Relaxed structures: Fm-3m RbCl(110) on Pmn21 Ag3PS4(100)

3 cells of RbCl(110) on 2 of Ag3PS4(100), with [001] along [001]; the film is strained by −1.0% and −1.4% in the plane and +1.1% along its normal. The learned potential PET-MAD placed the film on the substrate, for up to three pairs of terminations. DFT then relaxed up to 6 Å on each side of the interface, with the rest of the substrate held and the rest of the film rigid, and the same atoms of each slab alone.

The interface (36 Ag, 24 Cl, 12 P, 24 Rb and 48 S atoms), relaxed in r2SCAN+rVV10:
144
Lattice="6.4887 0 0 0 13.7094 0 0 0 53.76" pbc="T T F"
S 2.306 4.721 6.56
S 2.306 11.575 6.56
Ag 2.639 2.482 7.175
Ag 2.639 9.336 7.175
S 5.258 5.432 7.893
S 5.258 12.287 7.893
P 3.236 5.496 8.183
P 3.236 12.351 8.183
S 2.385 0.536 8.441
S 2.385 7.39 8.441
Ag 6.286 0.552 8.861
Ag 6.286 7.407 8.861
Ag 3.548 2.122 10.024
S 2.688 4.559 9.965
Ag 3.548 8.976 10.024
S 2.688 11.413 9.965
Ag 0.139 4.883 10.133
Ag 0.139 11.738 10.133
S 5.987 2.406 10.448
S 5.987 9.261 10.448
P 0.167 1.339 12.102
S 2.207 1.321 12.102
Ag 3.223 5.852 12.102
S 5.789 6.331 12.102
P 0.167 8.193 12.102
S 2.207 8.176 12.102
Ag 3.223 12.707 12.102
S 5.789 13.186 12.102
S 6.021 2.363 13.777
Ag 0.337 4.81 13.788
S 6.021 9.218 13.777
Ag 0.337 11.664 13.788
Ag 3.581 2.045 14.194
S 2.776 4.492 14.205
Ag 3.581 8.9 14.194
S 2.776 11.346 14.205
S 2.545 0.523 15.88
Ag 6.468 1.003 15.88
P 3.411 5.516 15.88
S 5.451 5.534 15.88
S 2.545 7.378 15.88
Ag 6.468 7.857 15.88
P 3.411 12.371 15.88
S 5.451 12.388 15.88
Ag 3.581 2.045 17.567
S 2.776 4.492 17.555
Ag 3.581 8.9 17.567
S 2.776 11.346 17.555
S 6.021 2.363 17.984
Ag 0.337 4.81 17.972
S 6.021 9.218 17.984
Ag 0.337 11.664 17.972
P 0.167 1.339 19.659
S 2.207 1.321 19.659
Ag 3.223 5.852 19.659
S 5.789 6.331 19.659
P 0.167 8.193 19.659
S 2.207 8.176 19.659
Ag 3.223 12.707 19.659
S 5.789 13.186 19.659
S 6.021 2.363 21.334
Ag 0.337 4.81 21.346
S 6.021 9.218 21.334
Ag 0.337 11.664 21.346
Ag 3.581 2.045 21.751
S 2.776 4.492 21.762
Ag 3.581 8.9 21.751
S 2.776 11.346 21.762
Ag 0.196 7.472 23.086
Ag 0.095 0.845 23.31
S 2.632 0.558 23.509
S 5.445 5.317 23.511
P 3.406 5.485 23.464
S 2.704 7.414 23.527
S 5.45 12.305 23.47
P 3.407 12.354 23.46
S 2.643 4.55 25.157
S 6.144 8.851 25.206
S 2.72 11.398 25.168
Ag 3.467 2.152 25.411
S 6.017 2.218 25.383
Ag 3.598 9.011 25.453
Ag 0.185 11.413 25.539
Ag 0.077 4.746 25.736
Ag 3.407 6.378 26.743
Ag 3.425 13.317 26.715
P 0.108 8.283 27.139
P 0.012 1.331 27.206
S 5.887 13.076 27.33
S 2.051 1.558 27.565
S 5.86 6.344 27.58
S 2.119 8.373 27.567
S 5.549 9.654 28.222
Ag 0.912 4.202 28.365
S 5.515 2.393 28.619
Ag 0.729 10.939 29.471
Rb 4.659 13.485 30.571
Cl 1.452 12.974 30.695
Cl 1.599 4.498 30.819
Rb 4.769 4.537 30.835
Rb 4.329 8.798 31.023
Cl 1.155 8.902 31.223
Rb 1.408 1.956 32.974
Cl 4.654 2.057 33.04
Cl 4.575 11.256 33.133
Rb 1.344 6.576 33.281
Cl 4.591 6.569 33.278
Rb 1.328 11.188 33.325
Cl 1.371 4.316 35.539
Rb 4.615 4.316 35.539
Cl 1.371 8.886 35.539
Rb 4.615 8.886 35.539
Cl 1.371 13.456 35.539
Rb 4.615 13.456 35.539
Rb 1.371 2.031 37.882
Cl 4.615 2.031 37.882
Rb 1.371 6.601 37.882
Cl 4.615 6.601 37.882
Rb 1.371 11.171 37.882
Cl 4.615 11.171 37.882
Cl 1.371 4.316 40.225
Rb 4.615 4.316 40.225
Cl 1.371 8.886 40.225
Rb 4.615 8.886 40.225
Cl 1.371 13.456 40.225
Rb 4.615 13.456 40.225
Rb 1.371 2.031 42.568
Cl 4.615 2.031 42.568
Rb 1.371 6.601 42.568
Cl 4.615 6.601 42.568
Rb 1.371 11.171 42.568
Cl 4.615 11.171 42.568
Rb 4.622 4.318 44.935
Rb 4.622 8.888 44.935
Rb 4.622 13.458 44.935
Cl 1.376 4.317 44.964
Cl 1.376 8.887 44.964
Cl 1.376 13.457 44.964
Rb 1.367 2.029 47.186
Cl 4.613 2.035 47.193
Rb 1.367 6.598 47.186
Cl 4.613 6.605 47.193
Rb 1.367 11.168 47.186
Cl 4.613 11.175 47.193

The strained slab of Fm-3m RbCl(110) alone (24 Cl and 24 Rb atoms), relaxed in r2SCAN+rVV10:
48
Lattice="6.4887 0 0 0 13.7094 0 0 0 30.24" pbc="T T F"
Cl 1.36 4.332 6.976
Rb 4.603 4.331 7.009
Cl 1.356 8.896 6.976
Rb 4.604 8.882 7.007
Cl 1.38 13.476 6.97
Rb 4.62 13.46 7
Rb 1.369 2.041 9.226
Cl 4.613 2.04 9.231
Rb 1.372 6.615 9.241
Cl 4.611 6.612 9.239
Rb 1.374 11.185 9.231
Cl 4.616 11.182 9.225
Cl 1.366 4.33 11.615
Rb 4.611 4.33 11.615
Cl 1.366 8.9 11.615
Rb 4.611 8.9 11.615
Cl 1.366 13.469 11.615
Rb 4.611 13.469 11.615
Rb 1.366 2.045 13.958
Cl 4.611 2.045 13.958
Rb 1.366 6.615 13.958
Cl 4.611 6.615 13.958
Rb 1.366 11.184 13.958
Cl 4.611 11.184 13.958
Cl 1.366 4.33 16.302
Rb 4.611 4.33 16.302
Cl 1.366 8.9 16.302
Rb 4.611 8.9 16.302
Cl 1.366 13.469 16.302
Rb 4.611 13.469 16.302
Rb 1.366 2.045 18.645
Cl 4.611 2.045 18.645
Rb 1.366 6.615 18.645
Cl 4.611 6.615 18.645
Rb 1.366 11.184 18.645
Cl 4.611 11.184 18.645
Cl 1.371 4.331 21.04
Rb 4.617 4.332 21.012
Cl 1.371 8.901 21.04
Rb 4.617 8.902 21.012
Cl 1.371 13.471 21.04
Rb 4.617 13.471 21.012
Rb 1.363 2.042 23.263
Cl 4.608 2.049 23.27
Rb 1.363 6.612 23.263
Cl 4.608 6.619 23.27
Rb 1.363 11.182 23.263
Cl 4.608 11.188 23.27
